Relaxed structures: Fm-3m Co2MnGe(100) on Pm-3m SrTiO3(100)

1 cell of Co2MnGe(100) on 1 of SrTiO3(100), with [01-1] along [010]; the film is strained by −2.7% and −2.7% in the plane and +2.9% along its normal. The learned potential PET-MAD placed the film on the substrate, for up to three pairs of terminations. DFT then relaxed up to 6 Å on each side of the interface, with the rest of the substrate held and the rest of the film rigid, and the same atoms of each slab alone.

The interface (10 Co, 5 Ge, 5 Mn, 15 O, 5 Sr and 5 Ti atoms), relaxed in r2SCAN+rVV10:
45
Lattice="3.902 0 0 0 3.902 0 0 0 46.08" pbc="T T F"
O 1.948 1.948 6.772
Sr 0.004 0.002 6.981
O 3.901 1.949 8.719
Ti 1.952 1.952 8.673
O 1.95 3.9 8.718
Sr 0.002 0.001 10.726
O 1.95 1.949 10.684
O 1.951 0 12.619
O 0 1.951 12.619
Ti 1.951 1.951 12.619
Sr 0 0 14.57
O 1.951 1.951 14.57
O 1.951 0 16.521
O 0 1.951 16.521
Ti 1.951 1.951 16.521
Sr 0 0 18.472
O 1.951 1.951 18.472
O 0.002 1.95 20.421
Ti 1.947 1.953 20.419
O 1.953 3.901 20.419
Sr 3.901 0.001 22.361
O 1.952 1.951 22.365
O 1.951 0.001 24.258
O 0 1.952 24.278
Ti 1.952 1.952 24.308
Co 1.951 0.001 26.124
Co 0.001 1.952 26.219
Ge 0.001 0.001 27.616
Mn 1.952 1.952 27.611
Co 1.952 0.001 29.08
Co 0.001 1.952 29.086
Mn 0.001 0.002 30.536
Ge 1.952 1.952 30.542
Co 1.952 0.002 32.011
Co 0.001 1.953 32.011
Ge 0.001 0.002 33.47
Mn 1.952 1.953 33.47
Co 1.952 0.002 34.928
Co 0.001 1.953 34.928
Mn 0.001 0.002 36.387
Ge 1.952 1.953 36.387
Co 1.952 0.002 37.846
Co 0.001 1.953 37.846
Ge 0.001 0.002 39.305
Mn 1.952 1.953 39.305

The strained slab of Fm-3m Co2MnGe(100) alone (10 Co, 5 Ge and 5 Mn atoms), relaxed in r2SCAN+rVV10:
20
Lattice="3.902 0 0 0 3.902 0 0 0 26.88" pbc="T T F"
Co 1.952 0.003 6.701
Co 0.001 1.954 6.701
Ge 0.001 0.003 8.293
Mn 1.952 1.954 8.306
Co 1.952 0.003 9.769
Co 0.001 1.954 9.769
Mn 0.001 0.003 11.241
Ge 1.952 1.954 11.24
Co 1.952 0.003 12.711
Co 0.001 1.954 12.711
Ge 0.001 0.003 14.169
Mn 1.952 1.954 14.169
Co 1.952 0.003 15.628
Co 0.001 1.954 15.628
Mn 0.001 0.003 17.087
Ge 1.952 1.954 17.087
Co 1.952 0.003 18.546
Co 0.001 1.954 18.546
Ge 0.001 0.003 20.005
Mn 1.952 1.954 20.005

The interface (10 Co, 5 Ge, 5 Mn, 15 O, 5 Sr and 5 Ti atoms), relaxed in r2SCAN+rVV10:
45
Lattice="3.902 0 0 0 3.902 0 0 0 46.08" pbc="T T F"
O 1.948 1.948 6.724
Sr 0.004 0.002 6.932
Ti 1.952 1.952 8.624
O 3.901 1.949 8.67
O 1.95 3.9 8.669
O 1.95 1.949 10.635
Sr 0.002 0.001 10.678
O 1.951 0 12.57
O 0 1.951 12.57
Ti 1.951 1.951 12.57
Sr 0 0 14.521
O 1.951 1.951 14.521
O 1.951 0 16.472
O 0 1.951 16.472
Ti 1.951 1.951 16.472
Sr 0 0 18.423
O 1.951 1.951 18.423
O 1.951 0 20.366
O 0 1.951 20.394
Ti 1.952 1.95 20.355
Sr 0 0 22.305
O 1.949 1.951 22.32
O 1.951 0.002 24.213
Ti 1.952 1.952 24.211
O 3.901 1.955 24.339
Mn 1.954 0.006 26.239
Ge 0.014 1.944 26.448
Co 1.964 1.958 27.726
Co 0.003 3.897 27.758
Ge 1.956 0.004 29.251
Mn 0.01 1.949 29.269
Co 1.96 1.954 30.71
Co 0.005 3.901 30.71
Mn 1.959 0.001 32.177
Ge 0.008 1.952 32.177
Co 0.008 0.001 33.636
Co 1.959 1.952 33.636
Ge 1.959 0.001 35.094
Mn 0.008 1.952 35.094
Co 0.008 0.001 36.553
Co 1.959 1.952 36.553
Mn 1.959 0.001 38.012
Ge 0.008 1.952 38.012
Co 0.008 0.001 39.471
Co 1.959 1.952 39.471

The strained slab of Fm-3m Co2MnGe(100) alone (10 Co, 5 Ge and 5 Mn atoms), relaxed in r2SCAN+rVV10:
20
Lattice="3.902 0 0 0 3.902 0 0 0 26.88" pbc="T T F"
Mn 1.954 0 6.739
Ge 0.005 1.949 6.896
Co 1.957 1.952 8.301
Co 0.002 3.9 8.302
Ge 1.954 0 9.783
Mn 0.005 1.95 9.783
Co 1.956 1.951 11.251
Co 0.004 3.901 11.252
Ge 0.004 1.95 12.711
Mn 1.955 3.901 12.711
Co 1.955 1.95 14.169
Co 0.004 3.901 14.169
Mn 0.004 1.95 15.628
Ge 1.955 3.901 15.628
Co 1.955 1.95 17.087
Co 0.004 3.901 17.087
Ge 0.004 1.95 18.546
Mn 1.955 3.901 18.546
Co 1.955 1.95 20.005
Co 0.004 3.901 20.005

The interface (10 Co, 5 Ge, 5 Mn, 15 O, 5 Sr and 5 Ti atoms), relaxed in r2SCAN+rVV10:
45
Lattice="3.902 0 0 0 3.902 0 0 0 46.08" pbc="T T F"
O 1.989 0.034 6.53
O 0.046 1.979 6.537
Ti 1.89 1.905 6.624
Sr 3.867 3.886 8.364
O 1.97 1.957 8.465
O 1.979 0.001 10.416
Ti 1.908 1.948 10.433
O 0.022 1.952 10.415
Sr 0 0 12.354
O 1.951 1.951 12.354
O 1.951 0 14.305
O 0 1.951 14.305
Ti 1.951 1.951 14.305
Sr 0 0 16.256
O 1.951 1.951 16.256
O 1.951 0 18.207
O 0 1.951 18.207
Ti 1.951 1.951 18.207
Sr 3.901 0 20.111
O 1.95 1.95 20.155
O 3.901 1.95 22.091
Ti 1.95 1.95 22.117
O 1.95 3.9 22.091
Sr 3.901 0 23.784
O 1.948 1.947 24.108
Mn 1.948 1.945 26.195
Ge 3.895 3.89 26.758
Co 3.899 1.94 28.015
Co 1.944 3.896 28.015
Ge 1.947 1.943 29.48
Mn 3.896 3.891 29.515
Co 3.897 1.94 30.97
Co 1.945 3.893 30.97
Mn 1.945 1.941 32.427
Ge 3.896 3.892 32.427
Co 3.896 1.941 33.885
Co 1.945 3.892 33.885
Ge 1.945 1.941 35.344
Mn 3.896 3.892 35.344
Co 3.896 1.941 36.803
Co 1.945 3.892 36.803
Mn 1.945 1.941 38.262
Ge 3.896 3.892 38.262
Co 3.896 1.941 39.721
Co 1.945 3.892 39.721
